Relaxed surfaces of La6WO12 (R-3)

Miller indices refer to the conventional cell with roughly a = 10.2 Å, c = 9.8 Å. A slab's termination, or an adsorbate's site, needn't be the most stable one. Unless it was free, the lattice is the bulk crystal's, which may come from another functional.

A (21-31) slab (24 La, 48 O and 4 W atoms), relaxed in PBEsol:
76
Lattice="6.7538 0 0 -2.9282 13.897 0 0 0 27.6978" pbc="T T F"
O 3.738 2.04 8.088
O 0.256 0.195 8.191
O 0.55 11.827 8.22
O 0.21 3.97 8.367
La 1.763 13.875 8.736
La 1.57 2.05 8.807
O -0.107 8.269 8.752
O 4.373 9.715 8.755
La 1.792 10.14 8.943
La 1.155 5.875 9.106
La -1.636 12.257 9.086
La 4.883 3.657 9.269
O 3.097 7.546 9.33
W 4.928 8.076 9.448
O 5.404 6.203 9.66
O 2.655 4.145 9.779
O 2.807 12.026 9.835
O 2.55 0.201 9.985
O 5.504 1.622 10.516
O -1.744 8.425 11.221
O 1.449 9.961 11.19
O 1.258 6.016 11.369
O -1.685 11.934 11.476
O 5.221 3.929 11.813
O 0.864 2.508 12.01
La 2.709 4.173 12.137
La 2.461 8.021 12.052
La 2.809 11.814 12.179
La 2.149 0.092 12.27
W 5.811 2.077 12.323
La -0.857 6.254 12.334
La -0.584 10.217 12.565
O 3.858 1.851 12.741
O 6.318 0.299 12.781
O 3.641 6.275 13.018
O 0.677 12.161 13.04
O 0.457 8.129 13.218
O 3.655 9.772 13.436
O 5.949 2.496 14.261
O 2.392 4.139 14.479
O 2.172 0.107 14.658
O -0.792 5.993 14.679
O 3.286 11.969 14.916
O -1.009 10.417 14.957
La 3.434 2.052 15.132
La 3.706 6.014 15.364
W 3.792 10.191 15.375
La 0.7 12.177 15.428
La 0.041 0.454 15.518
La 0.389 4.247 15.646
La 0.14 8.095 15.56
O 1.986 9.76 15.688
O 4.383 8.339 15.884
O 4.535 0.334 16.222
O 1.591 6.252 16.328
O 1.401 2.307 16.508
O 4.594 3.844 16.477
O 4.1 10.646 17.181
O 0.299 12.067 17.713
O 0.042 0.242 17.863
O 0.195 8.123 17.918
O 4.2 6.065 18.038
W 4.675 4.192 18.249
O -0.248 4.722 18.368
La 4.72 8.611 18.429
La 4.486 0.011 18.612
La 1.694 6.393 18.592
La 1.058 2.128 18.755
O 5.231 2.553 18.943
O 2.957 3.999 18.945
La 1.28 10.218 18.891
La -1.841 12.29 18.961
O 2.639 8.298 19.331
O 2.3 0.442 19.478
O 2.593 12.074 19.507
O -0.889 10.228 19.61

A (0001) slab (24 La, 48 O and 4 W atoms), relaxed in PBEsol:
76
Lattice="10.2182 0 0 5.1091 8.8493 0 0 0 27.6067" pbc="T T F"
O 8.603 0.377 7.97
O 1.134 1.211 7.97
O 5.591 7.262 7.97
O 8.915 4.29 8.261
O 12.263 5.575 8.261
O 9.476 7.833 8.261
La 11.051 3.655 8.724
La 7.858 6.301 8.724
La 11.746 7.743 8.724
W 0 0 8.835
La 3.481 0.986 9.117
La 7.623 2.522 9.117
La 4.222 5.341 9.117
O 5.894 0.99 9.519
O 3.02 3.25 9.519
O 6.414 4.609 9.519
O 9.73 1.615 10.009
O 14.174 7.619 10.009
O 6.752 8.465 10.009
O 10.757 4.344 11.094
O 8.602 6.211 11.094
O 11.296 7.144 11.094
O 3.757 1.245 11.434
O 7.261 2.631 11.434
O 4.309 4.973 11.434
La 5.945 0.694 11.955
La 2.738 3.354 11.955
La 6.645 4.801 11.955
W 10.218 5.9 12.169
La 9.424 2.269 12.336
La 13.76 7.027 12.336
La 7.471 8.403 12.336
O 8.072 0.359 12.864
O 1.384 1.679 12.864
O 5.871 6.811 12.864
O 9.12 4.697 13.209
O 11.809 5.549 13.209
O 9.726 7.452 13.209
O 5.601 1.397 14.398
O 3.519 3.3 14.398
O 6.207 4.152 14.398
O 9.456 2.038 14.742
O 13.943 7.171 14.742
O 7.255 8.49 14.742
La 7.857 0.447 15.271
La 1.568 1.822 15.271
La 5.903 6.581 15.271
W 5.109 2.95 15.438
La 8.683 4.048 15.652
La 12.589 5.495 15.652
La 9.383 8.155 15.652
O 11.019 3.876 16.173
O 8.066 6.218 16.173
O 11.57 7.604 16.173
O 4.031 1.705 16.513
O 6.725 2.639 16.513
O 4.57 4.505 16.513
O 8.576 0.384 17.598
O 1.154 1.231 17.598
O 5.598 7.235 17.598
O 8.914 4.24 18.088
O 12.308 5.599 18.088
O 9.433 7.859 18.088
La 11.105 3.508 18.489
La 7.704 6.327 18.489
La 11.846 7.863 18.489
W 0 0 18.772
La 3.581 1.107 18.883
La 7.469 2.548 18.883
La 4.277 5.194 18.883
O 5.851 1.016 19.346
O 3.064 3.274 19.346
O 6.412 4.559 19.346
O 9.737 1.588 19.636
O 14.193 7.639 19.636
O 6.725 8.472 19.636

A (11-20) slab (12 La, 24 O and 2 W atoms), relaxed in PBEsol:
38
Lattice="6.7538 0 0 -1.9521 8.6158 0 0 0 25.5026" pbc="T T F"
O 2.46 3.219 7.985
La 3.431 5.306 7.965
O 1.502 5.763 8.782
La 0.362 3.689 8.886
O 4.351 7.219 9.137
O 6.234 1.456 9.231
O 4.804 4.074 9.187
La 3.798 1.803 9.367
O 1.804 0.259 9.82
W -1.915 8.569 10.298
O 2.809 8.584 10.813
O 0.223 4.458 10.975
La 1.166 6.762 10.967
O 3.411 2.66 11.391
O -1.244 7.125 11.504
La 4.733 4.775 11.717
O 0.138 1.002 11.993
O 2.573 5.304 12.314
La 1.307 3.205 12.602
La 4.471 1.103 12.9
O 1.253 7.62 13.189
O 5.639 3.306 13.51
La -0.907 8.149 13.786
O 5.07 5.799 13.999
O 2.367 1.648 14.112
La 2.659 6.162 14.536
O 3.603 8.466 14.527
O 1.016 4.34 14.689
W 5.74 4.355 15.205
O 3.974 4.049 15.683
La 1.98 2.505 16.136
O 0.973 0.234 16.315
O -0.456 2.851 16.272
O -0.525 5.705 16.365
La 5.416 0.619 16.617
O 2.324 7.161 16.72
O 3.318 1.089 17.517
La 0.394 7.618 17.537

A (10-10) slab (24 La, 48 O and 4 W atoms), relaxed in PBEsol:
76
Lattice="9.8635 0 0 0 10.2182 0 0 0 27.2619" pbc="T T F"
O 6.908 4.196 7.857
O 3.907 1.614 8.05
La 6.084 1.697 8.052
O 0.89 9.628 8.216
O 5.596 9.63 8.206
La 3.256 9.577 8.59
La 0.261 7.536 8.789
O 2.532 7.427 8.908
O 7.715 6.533 9.025
W 6.682 5.034 9.432
O 0.851 2.985 9.601
O 7.296 0.896 9.816
La 9.762 0.873 9.773
O 5.536 3.398 9.838
La 3.12 2.724 9.858
La 6.671 8.695 9.997
O 5.362 6.143 10.119
O 9.085 8.854 10.378
O 2.236 0.533 10.624
O 7.679 4.519 10.894
O 0.7 6.489 10.852
O 4.325 9.146 10.95
La 3.093 6.733 11.015
O 2.603 4.43 11.31
La 0.246 4.25 11.427
La 6.729 2.278 11.718
O 9.134 2.088 11.798
O 4.318 1.608 11.87
W 3.27 10.191 12.208
O 7.133 8.13 12.337
La 9.601 7.885 12.463
O 2.164 8.656 12.482
La 6.42 5.967 12.944
O 4.073 5.965 13.106
La 3.503 3.612 13.317
O 2.24 1.105 13.399
O 5.903 3.769 13.387
O 8.827 5.68 13.536
O 4.324 9.647 13.726
O 7.248 1.34 13.875
La 9.648 1.497 13.945
O 1.048 4.005 13.863
O 9.079 9.362 14.156
La 6.732 9.361 14.318
O 1.124 6.671 14.78
La 3.55 7.442 14.799
O 6.018 7.198 14.925
W 0.018 5.137 15.053
O 8.833 3.501 15.392
La 6.423 2.831 15.544
O 4.018 3.021 15.464
La 3.042 0.859 15.835
O 0.685 0.679 15.952
La 0.195 8.594 16.247
O 8.827 6.181 16.312
O 5.472 0.59 16.368
O 2.587 8.838 16.41
O 1.052 4.576 16.638
O 4.067 6.473 16.884
O 7.789 9.185 17.143
La 6.48 6.632 17.265
O 7.615 1.711 17.424
La 0.168 2.386 17.404
O 5.855 4.213 17.446
La 3.39 4.237 17.489
O 2.437 2.124 17.661
W 6.469 0.075 17.83
O 5.437 8.795 18.237
O 0.756 7.9 18.354
La 3.027 7.791 18.473
La 0.032 5.75 18.672
O 2.398 5.699 19.046
O 7.555 5.697 19.056
La 7.067 3.412 19.21
O 9.244 3.495 19.212
O 6.244 0.913 19.405

A (23-52) slab (36 La, 72 O and 6 W atoms), relaxed in PBEsol:
114
Lattice="12.2485 0 0 5.8769 12.9292 0 0 0 28.4969" pbc="T T F"
O 12.507 9.515 7.878
O 12.36 5.244 8.718
La 13.092 7.665 8.663
O 9.043 9.164 8.923
O 6.418 12.469 9.111
La 10.991 10.457 9.218
La 2.33 0.737 9.305
O 13.267 2.705 9.278
O 10.633 2.622 9.565
O 7.841 5.591 9.714
W 11.968 3.871 9.824
La 7.11 10.165 9.771
O 12.505 12.862 9.808
O 5.468 8.442 9.851
La 9.353 7.233 10.146
O 11.428 8.289 10.058
O 9.092 11.725 10.156
La 10.811 0.004 10.341
O 4.111 4.692 10.529
La 5.824 6.21 10.641
La 8.578 3.598 10.656
O 10.525 4.992 10.651
O 14.121 7.885 10.673
O 14.714 11.472 10.905
La 16.055 9.278 11.202
O 5.419 11.006 11.242
O 8.603 1.14 11.35
O 2.961 1.338 11.397
W 13.239 12.553 11.406
O 12.781 4.012 11.506
O 7.97 8.688 11.619
O 12.045 10.979 11.575
La 14.679 5.756 11.713
O 6.576 4.161 11.837
La 4.719 2.85 11.881
O 4.268 7.108 12.245
O 5.875 0.648 12.331
O 11.623 0.68 12.296
La 12.135 8.632 12.271
La 9.794 12.131 12.452
O 10.002 7.243 12.604
O 9.149 3.766 12.861
La 1.285 2.001 12.997
La 11.107 5.046 13.074
O 12.988 6.581 13.118
O 3.023 3.936 13.261
O 9.873 9.792 13.28
W 8.551 8.314 13.365
O 13.881 12.451 13.442
O 7.459 6.792 13.549
O 16.42 9.778 13.474
La 9.742 1.459 13.609
La 5.828 11.488 13.58
O 7.791 12.748 13.679
O 11.655 2.913 14.104
La 7.2 4.361 14.124
O 7.113 9.356 14.157
O 5.135 2.758 14.34
La 5.048 7.752 14.372
O 12.842 9.2 14.392
O 10.334 12.295 14.818
La 6.421 0.626 14.917
O 4.79 5.321 14.948
La 14.756 10.655 14.888
O 8.077 2.336 15.023
W 3.698 3.8 15.131
O 16.493 12.592 15.055
O 2.375 2.322 15.216
O 9.226 8.178 15.236
O 11.509 5.532 15.379
La 13.39 7.068 15.423
La 10.963 10.113 15.5
O 15.348 8.348 15.636
O 2.246 4.87 15.893
La 8.331 12.911 16.045
La 12.362 3.481 16.226
O 12.874 11.434 16.201
O 6.373 11.466 16.166
O 7.981 5.005 16.252
La 7.529 9.263 16.616
O 5.672 7.953 16.66
La 9.818 6.358 16.784
O 12.453 1.135 16.922
O 4.279 3.425 16.878
O 11.716 8.101 16.991
O 9.288 10.776 17.1
O 15.894 10.974 17.147
W 17.135 12.49 17.091
O 6.829 1.108 17.255
La 8.442 2.835 17.295
O 9.783 0.642 17.592
O 10.376 4.229 17.824
O 13.972 7.121 17.846
La 15.919 8.515 17.841
La 6.425 5.903 17.856
O 8.137 7.421 17.968
La 13.686 12.11 18.156
O 3.156 0.388 18.341
O 13.069 3.825 18.439
La 2.896 4.88 18.351
O 6.781 3.671 18.646
La 5.138 1.949 18.726
W 12.529 8.242 18.673
O 5.621 12.181 18.689
O 4.408 6.522 18.783
O 13.864 9.491 18.932
O 11.231 9.409 19.219
La 9.919 11.376 19.192
La 1.258 1.657 19.279
O 11.707 12.574 19.385
O 3.205 2.949 19.574
La 11.405 4.448 19.834
O 12.137 6.869 19.779
O 11.99 2.598 20.619

A (3-1-21) slab (24 La, 48 O and 4 W atoms), relaxed in PBEsol:
76
Lattice="6.7538 0 0 2.9282 13.897 0 0 0 28.5359" pbc="T T F"
La 5.705 9.991 7.931
O 7.756 10.745 8.328
O 6.624 8.12 8.567
La 4.288 13.892 8.559
O 5.894 4.606 8.653
O 7.07 2.085 8.851
O 3.276 0.633 9.212
O 5.295 11.863 9.211
La 1.883 8.736 9.535
O 4.199 9.27 9.502
O 2.952 6.706 9.652
W 6.847 3.646 9.806
La 5.168 6.855 9.883
La 7.52 12.565 9.854
O 1.909 3.816 10.101
O 3.054 13.207 10.265
La 3.499 2.169 11.026
O 6.705 5.27 10.998
O 5.879 2.784 11.151
O 8.358 10.685 11.179
La 4.048 11.053 11.172
O 4.539 0.125 11.745
La 2.261 5.729 11.675
O 8.046 8.1 11.842
O 4.442 6.676 12.179
O 5.979 9.935 12.256
La 6.76 0.629 12.383
O 2.139 1.436 12.741
O 3.499 3.869 12.683
W 7.744 9.695 12.808
O 4.281 12.607 12.875
La 5.651 4.713 13.039
O 2.94 9.8 13.245
O 1.175 5.096 13.691
La 6.389 13.492 13.732
La 4.662 8.176 14.02
O 7.642 11.299 13.964
O 6.341 2.534 14.178
O 7.166 8.736 14.358
La 2.092 3.094 14.516
O 8.794 13.868 14.572
O 5.579 6.174 14.844
La 3.293 11.675 14.804
O 3.814 1.47 15.291
La 7.856 6.557 15.497
W 5.764 1.575 15.728
O 5.401 12.559 15.661
O 4.615 9.834 15.794
O 3.254 7.401 15.853
La 6.748 10.641 16.153
O 0.774 1.335 16.28
O 2.312 4.594 16.357
O 5.462 3.17 16.693
O 8.968 11.145 16.791
La 4.493 5.541 16.861
La 2.706 0.217 17.364
O 5.149 0.585 17.357
O 7.629 8.486 17.385
O 6.803 6 17.538
La 3.255 9.101 17.509
O 6.628 11.96 18.271
O 4.844 7.454 18.435
La 1.586 4.415 18.653
W 6.66 7.624 18.73
La 8.916 12.602 18.682
O 3.802 4.564 18.884
O 2.555 2 19.034
La 4.871 2.534 19.001
O 3.478 10.637 19.323
O 4.387 13.304 19.325
O 6.437 9.185 19.685
O 7.614 6.664 19.883
O 6.884 3.15 19.969
La 5.394 11.275 19.977
O 5.752 0.525 20.208
La 1.048 1.279 20.605
